Relaxed point defects in CrAl6 (Cmcm)

Each is one defect in a periodic cell, named by the atoms that it adds and removes. Nearby atoms may have rearranged, and its site needn't be the most stable one. Unless it was free, the lattice is the bulk crystal's, which may come from another functional.

One interstitial N atom (Al48Cr8N), relaxed in r2SCAN with the lattice free:
57
Lattice="-7.6151 -6.4849 0 7.6151 -6.4849 0 0 6.4849 9.0143" pbc="T T T"
Al -1.332 -9.764 -0.001
Al 1.288 -9.759 0.022
Al 2.476 -6.546 0.002
Al 5.112 -6.546 0.002
Al -1.315 -3.274 0.022
Al 1.305 -3.279 -0.001
Al -0.022 -12.127 0.922
Al -3.821 -8.852 0.866
Al -0.005 -5.642 0.922
Al 3.794 -8.905 0.988
Cr -0.013 -10.028 2.249
Al -1.423 -7.901 2.233
Cr -3.821 -6.768 2.228
Al 2.366 -4.654 2.238
Al 5.222 -4.654 2.238
Cr -0.013 -3.543 2.249
Al 1.396 -1.416 2.233
Al 1.396 -7.901 2.264
Cr 3.794 -6.768 2.269
Al -5.249 -4.654 2.259
Al -2.393 -4.654 2.259
Al -1.423 -1.416 2.264
Al 3.794 -2.42 3.509
Al -0.022 -5.642 3.575
Al -3.821 -2.367 3.631
Al -0.005 0.843 3.575
Al -2.503 -6.546 4.495
Al 2.475 -6.504 4.507
Al -6.31 -3.279 4.498
Al -1.332 -3.279 4.498
Al 1.288 -3.274 4.476
Al 6.3 -3.274 4.476
Al 2.476 -0.061 4.495
Al -2.502 -0.019 4.507
Al 0.016 -7.399 5.416
Al -3.821 -4.168 5.403
Al 3.794 -4.161 5.398
Al -0.042 -0.914 5.416
Al -1.438 -5.126 6.756
Al 1.388 -5.13 6.756
Cr -0.045 -3.008 6.756
N 3.794 -2.867 6.756
Al -5.239 -1.913 6.756
Al -2.403 -1.913 6.756
Al 2.261 -1.837 6.756
Al 5.327 -1.837 6.756
Cr -3.821 0.184 6.756
Cr 3.794 0.268 6.756
Al -1.414 1.355 6.756
Al 1.411 1.359 6.756
Cr 0.018 3.477 6.756
Al -0.042 -0.914 8.095
Al -3.821 2.324 8.114
Al 3.794 2.317 8.109
Al 0.016 5.571 8.095
Al -5.14 -0.019 9.005
Al -2.502 -0.019 9.005
